Computed properties of Sr2Cu2AlGaN2 (P4mm)

Sr2Cu2AlGaN2 was derived from SrCuGaN (P4/nmm; itself a constructed crystal) by making a 1 + 1 superlattice of Ga and Al (100) planes (on the ordered crystal's own axes).

Structure relaxed by r2SCAN in our DFT code. Relaxed separately: the hybrid HSE06 (our DFT code), PBEsol (VASP) and the machine-learned potential PET-MAD-S 1.6.

Computing times, on virtual CPUs of a shared AMD EPYC server
Method | k-points | One run
r2SCAN (our DFT code) | 10×10×4 | 1.7 min on 1 CPU
r2SCAN (VASP) | 10×10×4 | not given
PBEsol (VASP) | 10×10×4 | not given
mBEEF (VASP) | 10×10×4 | not given
TPSS (VASP) | 10×10×4 | not given
HSE06 (our DFT code) | 10×10×4 | 73 s on 8 CPUs
HSE12s (our DFT code) | 10×10×4 | 87 s on 8 CPUs
PET-MAD-S 1.6 | n/a | under 1 s on 1 CPU
One run is the wall time to compute the 8-atom cell from scratch, at fixed geometry with those k-points, plus any analysis of its bands, orbitals and charges, which differs between methods.

HSE06 tends to make a metal's bands too wide and its moments too large, so a GGA is often nearer to measurement. The density of states is a broadened average over interpolated bands, and can be 20% or more from the value at the Fermi level itself.

The crystal is tetragonal (P4mm). Its primitive cell in fractional coordinates:
a, b, c = 3.775, 3.775, 9.651 Å; α, β, γ = 90°, 90°, 90°
N 0 0.5 0.6441
N 0.5 0 0.3592
Cu 0 0 0.0003
Cu 0.5 0.5 0.0003
Al 0 0.5 0.8289
Ga 0.5 0 0.1697
Sr 0 0.5 0.3701
Sr 0.5 0 0.6274

At 0 K, PET-MAD-S 1.6 finds no imaginary vibration in a supercell of 32 atoms.

Formation energy (eV/atom): r2SCAN gives −0.548, HSE06 gives −0.428, PBEsol gives −0.504, PET-MAD-S 1.6 gives −0.575
Volume per atom (Å³): r2SCAN gives 17.19, HSE06 gives 17.41, PBEsol gives 16.87, PET-MAD-S 1.6 gives 17.22
Bulk modulus (GPa): PET-MAD-S 1.6 gives 81
Density of states within 0.4 eV of E_F (states/eV per atom): r2SCAN gives 0.30, HSE06 gives 0.23, PBEsol gives 0.30

It has no band gap in r2SCAN. It has none in HSE06 or HSE12s either.